Relaxed structures: P63mc GaN(10-10) on Pnma YFeO3(110)

3 cells of GaN(10-10) on 1 of YFeO3(110), with [0001] along [001]; the film is strained by +1.4% and −1.5% in the plane and +0.2% along its normal. The learned potential PET-MAD placed the film on the substrate, for up to three pairs of terminations. DFT then relaxed up to 6 Å on each side of the interface, with the rest of the substrate held and the rest of the film rigid, and the same atoms of each slab alone.

The interface (20 Fe, 42 Ga, 42 N, 60 O and 20 Y atoms), relaxed in r2SCAN+rVV10:
184
Lattice="5.2531 0 0 0 9.4075 0 0 0 56" pbc="T T F"
O 0.538 9.022 7.317
O 3.393 1.252 7.725
Y 2.548 8.656 7.794
O 3.698 6.58 7.869
Fe 5.028 0.721 8.519
Fe 2.511 5.604 8.806
O 1.206 4.359 8.993
Y 2.589 2.501 9.352
O 1.83 7.228 9.54
O 1.544 0.527 9.737
O 4.13 8.871 9.733
O 4.782 2.257 9.765
Y 4.962 6.833 9.82
O 3.693 4.801 10.102
Fe 0.086 3.873 10.709
Fe 2.529 8.58 10.815
O 1.642 2.903 11.408
Y 0.084 0.934 11.573
O 0.578 5.533 11.623
O 3.618 7.202 11.847
O 3.18 0.582 12.047
O 0.999 8.287 11.974
Y 2.74 5.135 12.196
O 4.251 3.189 12.346
Fe 2.627 2.211 12.981
Fe 0 6.915 12.981
O 1.009 1.217 13.605
Y 2.527 8.67 13.789
O 2.045 3.862 13.93
O 4.244 5.559 14.095
O 1.617 6.611 14.115
O 4.672 8.308 14.279
Y 5.154 3.5 14.42
O 3.636 1.546 14.604
Fe 0 0.551 15.229
Fe 2.627 5.255 15.229
O 1.617 8.965 15.853
Y 0.099 7.01 16.037
O 0.582 2.202 16.178
O 3.636 3.899 16.343
O 1.009 4.951 16.363
O 3.208 6.648 16.527
Y 2.726 1.84 16.668
O 4.244 9.293 16.852
Fe 0 3.595 17.476
Fe 2.627 8.299 17.476
O 1.009 7.305 18.101
Y 2.527 5.35 18.285
O 2.045 0.542 18.426
O 4.244 2.24 18.59
O 1.617 3.291 18.61
O 4.672 4.988 18.775
Y 5.154 0.18 18.916
O 3.636 7.633 19.1
Fe 2.627 1.935 19.724
Fe 0 6.639 19.724
O 1.617 5.645 20.348
Y 0.099 3.69 20.532
O 0.582 8.29 20.673
O 3.636 0.58 20.838
O 1.009 1.631 20.858
O 3.208 3.328 21.023
Y 2.726 7.928 21.163
O 4.244 5.974 21.348
Fe 0 0.276 21.972
Fe 2.627 4.979 21.972
O 1.009 3.985 22.596
Y 2.527 2.031 22.78
O 2.045 6.63 22.921
O 4.244 8.327 23.086
O 1.617 9.379 23.106
O 4.672 1.669 23.27
Y 5.154 6.268 23.411
O 3.636 4.314 23.595
Fe 0 3.31 24.206
Fe 2.647 8.035 24.298
O 1.676 2.361 24.798
Y 0.114 0.411 25.046
O 0.508 4.967 25.151
O 3.667 6.624 25.306
O 0.963 7.769 25.409
Y 2.655 4.601 25.545
O 3.255 9.321 25.666
O 4.331 2.605 25.853
Fe 5.21 6.424 26.418
Fe 2.719 1.646 26.467
O 1.083 0.773 27.026
O 2.086 3.315 27.264
O 1.615 6.028 27.273
Y 2.279 8.282 27.644
O 4.254 4.849 27.779
Y 0.048 2.695 27.922
O 3.782 1.054 28.197
O 4.569 7.684 28.173
Fe 2.464 4.8 28.476
Fe 4.781 9.298 29.274
Y 5.195 5.92 29.486
O 1.39 9.332 29.514
O 1.229 3.87 29.606
O 2.089 6.495 29.592
N 4.128 0.18 31.122
N 4.071 3.459 31.141
Ga 2.179 0.22 31.199
Ga 2.163 3.438 31.251
Ga 2.348 6.542 31.448
N 4.24 6.508 31.414
Ga 4.751 1.856 31.983
N 1.476 1.814 32.058
N 1.506 4.971 32.231
N 1.551 8.113 32.217
Ga 4.853 8.11 32.211
Ga 4.79 4.874 32.264
Ga 2.164 1.815 33.929
N 4.133 1.81 33.897
Ga 2.173 4.941 34.046
Ga 2.196 8.109 34.039
N 4.151 8.106 34.023
N 4.127 4.935 34.066
N 1.511 0.275 34.92
Ga 4.8 0.279 34.908
Ga 4.792 3.344 34.917
N 1.502 3.355 34.919
N 1.514 6.529 34.938
Ga 4.809 6.525 34.932
N 4.137 0.25 36.747
N 4.137 3.386 36.747
N 4.137 6.522 36.747
Ga 2.174 0.247 36.752
Ga 2.174 3.383 36.752
Ga 2.174 6.519 36.752
N 1.51 1.816 37.684
Ga 4.801 1.817 37.68
N 1.51 4.952 37.684
Ga 4.801 4.953 37.68
N 1.51 8.088 37.684
Ga 4.801 8.089 37.68
Ga 2.174 1.815 39.513
N 4.137 1.818 39.509
Ga 2.174 4.951 39.513
N 4.137 4.954 39.509
Ga 2.174 8.086 39.513
N 4.137 8.09 39.509
N 1.51 0.248 40.445
Ga 4.801 0.249 40.441
N 1.51 3.384 40.445
Ga 4.801 3.385 40.441
N 1.51 6.52 40.445
Ga 4.801 6.521 40.441
Ga 2.174 0.247 42.275
N 4.137 0.25 42.271
Ga 2.174 3.383 42.275
N 4.137 3.386 42.271
Ga 2.174 6.519 42.275
N 4.137 6.522 42.271
N 1.51 1.816 43.207
Ga 4.801 1.817 43.203
N 1.51 4.952 43.207
Ga 4.801 4.953 43.203
N 1.51 8.088 43.207
Ga 4.801 8.089 43.203
Ga 2.158 1.815 45.047
N 4.127 1.816 45.033
Ga 2.158 4.951 45.047
N 4.127 4.951 45.033
Ga 2.158 8.087 45.047
N 4.127 8.087 45.033
Ga 4.82 0.248 45.908
Ga 4.82 3.384 45.908
Ga 4.82 6.52 45.908
N 1.514 0.247 45.967
N 1.514 3.383 45.967
N 1.514 6.519 45.967
N 4.112 0.247 47.804
N 4.112 3.383 47.804
N 4.112 6.519 47.804
Ga 2.155 0.247 47.881
Ga 2.155 3.383 47.881
Ga 2.155 6.519 47.881
Ga 4.97 1.816 48.425
Ga 4.97 4.952 48.425
Ga 4.97 8.088 48.425
N 1.506 1.814 48.695
N 1.506 4.95 48.695
N 1.506 8.086 48.695

The strained slab of P63mc GaN(10-10) alone (42 Ga and 42 N atoms), relaxed in r2SCAN+rVV10:
84
Lattice="5.2531 0 0 0 9.4075 0 0 0 30.72" pbc="T T F"
N 4.131 0.241 6.645
N 4.131 3.377 6.645
N 4.131 6.513 6.645
Ga 2.341 0.241 6.9
Ga 2.341 3.377 6.899
Ga 2.341 6.513 6.899
Ga 4.78 1.809 7.449
Ga 4.78 4.945 7.449
Ga 4.78 8.081 7.449
N 1.484 1.809 7.531
N 1.484 4.945 7.531
N 1.484 8.081 7.531
Ga 2.192 1.809 9.421
N 4.139 1.81 9.374
Ga 2.192 4.945 9.421
N 4.139 4.946 9.374
Ga 2.192 8.081 9.421
N 4.139 8.081 9.374
N 1.502 0.241 10.305
Ga 4.785 0.242 10.287
N 1.501 3.377 10.305
Ga 4.785 3.378 10.287
N 1.502 6.513 10.305
Ga 4.785 6.513 10.288
Ga 2.173 0.24 12.135
N 4.136 0.243 12.131
Ga 2.173 3.376 12.135
N 4.136 3.379 12.131
Ga 2.173 6.512 12.135
N 4.136 6.515 12.131
N 1.509 1.809 13.067
Ga 4.8 1.81 13.063
N 1.509 4.945 13.067
Ga 4.8 4.946 13.063
N 1.509 8.081 13.067
Ga 4.8 8.082 13.063
Ga 2.173 1.808 14.897
N 4.136 1.811 14.892
Ga 2.173 4.944 14.897
N 4.136 4.947 14.892
Ga 2.173 8.079 14.897
N 4.136 8.083 14.892
N 1.509 0.241 15.829
Ga 4.8 0.242 15.825
N 1.509 3.377 15.829
Ga 4.8 3.378 15.825
N 1.509 6.513 15.829
Ga 4.8 6.514 15.825
Ga 2.173 0.24 17.658
N 4.136 0.243 17.654
Ga 2.173 3.376 17.658
N 4.136 3.379 17.654
Ga 2.173 6.512 17.658
N 4.136 6.515 17.654
N 1.509 1.809 18.59
Ga 4.8 1.81 18.586
N 1.509 4.945 18.59
Ga 4.8 4.946 18.586
N 1.509 8.081 18.59
Ga 4.8 8.082 18.586
Ga 2.158 1.808 20.43
N 4.126 1.809 20.416
Ga 2.158 4.944 20.43
N 4.126 4.944 20.416
Ga 2.158 8.08 20.43
N 4.126 8.08 20.416
N 1.514 0.24 21.35
Ga 4.819 0.241 21.291
N 1.514 3.376 21.35
Ga 4.819 3.377 21.291
N 1.514 6.512 21.35
Ga 4.819 6.513 21.291
N 4.111 0.24 23.187
N 4.111 3.376 23.187
N 4.111 6.512 23.187
Ga 2.155 0.24 23.264
Ga 2.155 3.376 23.264
Ga 2.155 6.512 23.264
Ga 4.969 1.809 23.808
Ga 4.969 4.945 23.808
Ga 4.969 8.081 23.808
N 1.505 1.807 24.078
N 1.505 4.943 24.078
N 1.505 8.079 24.078

The interface (20 Fe, 42 Ga, 42 N, 60 O and 20 Y atoms), relaxed in r2SCAN+rVV10:
184
Lattice="5.2531 0 0 0 9.4075 0 0 0 56" pbc="T T F"
O 0.61 1.928 7.165
Y 5.139 4.022 7.177
O 2.923 3.968 7.277
O 4.502 6.119 7.622
Fe 2.839 5.56 8.343
Fe 0.044 0.779 8.417
O 0.977 4.454 8.982
Y 2.405 2.622 9.065
O 2.099 7.083 9.114
O 4.369 8.872 9.314
O 1.621 0.537 9.434
O 4.559 2.222 9.51
Y 5.238 6.773 9.601
O 3.607 4.76 9.92
Fe 2.664 8.552 10.3
Fe 5.207 3.838 10.571
O 1.542 2.841 11.126
Y 0.096 0.847 11.314
O 0.545 5.492 11.447
O 3.674 7.247 11.517
O 1.065 8.214 11.563
O 3.186 0.557 11.714
Y 2.707 5.218 11.912
O 4.205 3.188 12.099
Fe 2.627 2.211 12.674
Fe 0 6.915 12.674
O 1.009 1.217 13.298
Y 2.527 8.67 13.483
O 2.045 3.862 13.623
O 4.244 5.559 13.788
O 1.617 6.611 13.808
O 4.672 8.308 13.973
Y 5.154 3.5 14.114
O 3.636 1.546 14.298
Fe 0 0.551 14.922
Fe 2.627 5.255 14.922
O 1.617 8.965 15.546
Y 0.099 7.01 15.73
O 0.582 2.202 15.871
O 3.636 3.899 16.036
O 1.009 4.951 16.056
O 3.208 6.648 16.221
Y 2.726 1.84 16.361
O 4.244 9.293 16.546
Fe 0 3.595 17.17
Fe 2.627 8.299 17.17
O 1.009 7.305 17.794
Y 2.527 5.35 17.978
O 2.045 0.542 18.119
O 4.244 2.24 18.284
O 1.617 3.291 18.304
O 4.672 4.988 18.468
Y 5.154 0.18 18.609
O 3.636 7.633 18.793
Fe 2.627 1.935 19.418
Fe 0 6.639 19.418
O 1.617 5.645 20.042
Y 0.099 3.69 20.226
O 0.582 8.29 20.367
O 3.636 0.58 20.531
O 1.009 1.631 20.551
O 3.208 3.328 20.716
Y 2.726 7.928 20.857
O 4.244 5.974 21.041
Fe 0 0.276 21.665
Fe 2.627 4.979 21.665
O 1.009 3.985 22.289
Y 2.527 2.031 22.474
O 2.045 6.63 22.614
O 4.244 8.327 22.779
O 1.617 9.379 22.799
O 4.672 1.669 22.964
Y 5.154 6.268 23.105
O 3.636 4.314 23.289
Fe 5.246 3.331 23.936
Fe 2.624 8.031 23.908
O 1.594 2.299 24.517
Y 0.086 0.376 24.713
O 0.566 5.002 24.846
O 3.647 6.732 25.023
O 1.023 7.749 25.086
O 3.193 0.045 25.225
Y 2.708 4.686 25.284
O 4.243 2.612 25.529
Fe 2.601 1.746 26.121
Fe 0.015 6.363 26.292
O 1.04 0.665 26.852
Y 2.523 8.146 26.914
O 1.947 3.382 26.996
O 4.208 4.99 27.078
O 1.714 6.117 27.295
O 4.607 7.749 27.46
Y 5.09 2.982 27.676
O 3.654 0.973 27.857
Fe 2.707 4.807 28.249
Fe 5.176 9.314 28.23
O 3.499 3.509 29.123
O 0.724 2.532 29.633
O 1.08 9.081 29.613
Y 2.635 1.533 29.789
N 3.571 5.868 31.311
N 3.609 9.118 31.315
Ga 0.186 2.724 31.431
Ga 0.266 9.024 31.38
N 3.565 2.635 31.595
Ga 0.132 5.873 31.625
Ga 2.946 7.483 32.119
Ga 2.923 4.302 32.221
N 0.978 7.45 32.246
N 1.012 1.157 32.309
N 0.957 4.301 32.265
Ga 2.982 1.098 32.528
Ga 0.297 4.299 34.146
N 3.594 4.317 34.119
Ga 0.305 7.454 34.128
N 3.598 7.451 34.063
Ga 0.337 1.162 34.155
N 3.645 1.145 34.284
N 0.979 5.879 35.049
Ga 2.952 5.888 35.031
N 0.991 2.743 35.062
Ga 2.954 2.766 35.075
N 0.995 8.995 35.066
Ga 2.953 8.958 35.087
Ga 0.323 2.733 36.896
N 3.614 2.737 36.891
Ga 0.323 5.869 36.896
N 3.614 5.873 36.891
Ga 0.323 9.005 36.896
N 3.614 9.008 36.891
N 0.987 1.167 37.828
Ga 2.95 1.168 37.823
N 0.987 4.303 37.828
Ga 2.95 4.304 37.823
N 0.987 7.438 37.828
Ga 2.95 7.44 37.823
Ga 0.323 1.166 39.657
N 3.614 1.169 39.653
Ga 0.323 4.301 39.657
N 3.614 4.305 39.653
Ga 0.323 7.437 39.657
N 3.614 7.441 39.653
N 0.987 2.735 40.589
Ga 2.95 2.736 40.585
N 0.987 5.87 40.589
Ga 2.95 5.872 40.585
N 0.987 9.006 40.589
Ga 2.95 9.008 40.585
Ga 0.323 2.733 42.419
N 3.614 2.737 42.415
Ga 0.323 5.869 42.419
N 3.614 5.873 42.415
Ga 0.323 9.005 42.419
N 3.614 9.008 42.415
Ga 2.95 1.168 43.347
Ga 2.95 4.304 43.347
Ga 2.95 7.44 43.347
N 0.987 1.167 43.351
N 0.987 4.303 43.351
N 0.987 7.438 43.351
Ga 0.339 1.166 45.191
N 3.624 1.166 45.177
Ga 0.339 4.302 45.191
N 3.624 4.302 45.177
Ga 0.339 7.438 45.191
N 3.624 7.438 45.177
N 0.983 2.734 46.111
Ga 2.931 2.735 46.052
N 0.983 5.87 46.111
Ga 2.931 5.871 46.052
N 0.983 9.005 46.111
Ga 2.931 9.007 46.052
N 3.639 2.734 47.947
N 3.639 5.87 47.947
N 3.639 9.006 47.947
Ga 0.342 2.734 48.025
Ga 0.342 5.87 48.025
Ga 0.342 9.005 48.025
Ga 2.781 1.167 48.569
Ga 2.781 4.302 48.569
Ga 2.781 7.438 48.569
N 0.992 1.165 48.839
N 0.992 4.301 48.839
N 0.992 7.437 48.839
